Relaxed crystal structures

Pd4AuBi2 (C2/m), relaxed in r2SCAN+rVV10:
{"group": "C2/m", "cell": {"a": 14.197, "b": 6.103, "c": 6.738, "beta": 117.3}, "sites": [["Pd", "4g", 0, 0.2428, 0], ["Pd", "4i", 0.1291, 0, 0.8513], ["Pd", "8j", 0.232, 0.2431, 0.2611], ["Au", "4i", 0.3944, 0, 0.6067], ["Bi", "4i", 0.1008, 0, 0.4042], ["Bi", "4i", 0.3672, 0, 0.1312]]}

KPd3Bi4 (P-3m1), relaxed in r2SCAN+rVV10:
{"group": "P-3m1", "cell": {"a": 4.246, "c": 13.609}, "sites": [["K", "1a", 0, 0, 0], ["Pd", "1b", 0, 0, 0.5], ["Pd", "2c", 0, 0, 0.2902], ["Bi", "2d", "1/3", "2/3", 0.1955], ["Bi", "2d", "2/3", "1/3", 0.3906]]}

CsPd4Bi5 (P-6m2), relaxed in r2SCAN+rVV10:
{"group": "P-6m2", "cell": {"a": 4.252, "c": 17.114}, "sites": [["Cs", "1a", 0, 0, 0], ["Pd", "2g", 0, 0, 0.2496], ["Pd", "2g", 0, 0, 0.4166], ["Bi", "2h", "1/3", "2/3", 0.175], ["Bi", "2i", "2/3", "1/3", 0.331], ["Bi", "1d", "1/3", "2/3", 0.5]]}

CsPd2Bi4 (P4/mmm), relaxed in r2SCAN+rVV10:
{"group": "P4/mmm", "cell": {"a": 4.675, "c": 10.223}, "sites": [["Cs", "1a", 0, 0, 0], ["Pd", "1b", 0, 0, 0.5], ["Pd", "1d", 0.5, 0.5, 0.5], ["Bi", "4i", 0, 0.5, 0.3211]]}

Na4AuBi5 (P4/mmm), relaxed in r2SCAN+rVV10:
{"group": "P4/mmm", "cell": {"a": 3.446, "c": 22.989}, "sites": [["Au", "1a", 0, 0, 0], ["Bi", "2h", 0.5, 0.5, 0.0824], ["Na", "2g", 0, 0, 0.1937], ["Bi", "2h", 0.5, 0.5, 0.2928], ["Na", "2g", 0, 0, 0.3963], ["Bi", "1d", 0.5, 0.5, 0.5]]}

Li4PdBi5 (P4/mmm), relaxed in r2SCAN+rVV10:
{"group": "P4/mmm", "cell": {"a": 3.338, "c": 20.664}, "sites": [["Pd", "1a", 0, 0, 0], ["Bi", "2h", 0.5, 0.5, 0.0887], ["Li", "2g", 0, 0, 0.1979], ["Bi", "2h", 0.5, 0.5, 0.2935], ["Li", "2g", 0, 0, 0.3971], ["Bi", "1d", 0.5, 0.5, 0.5]]}
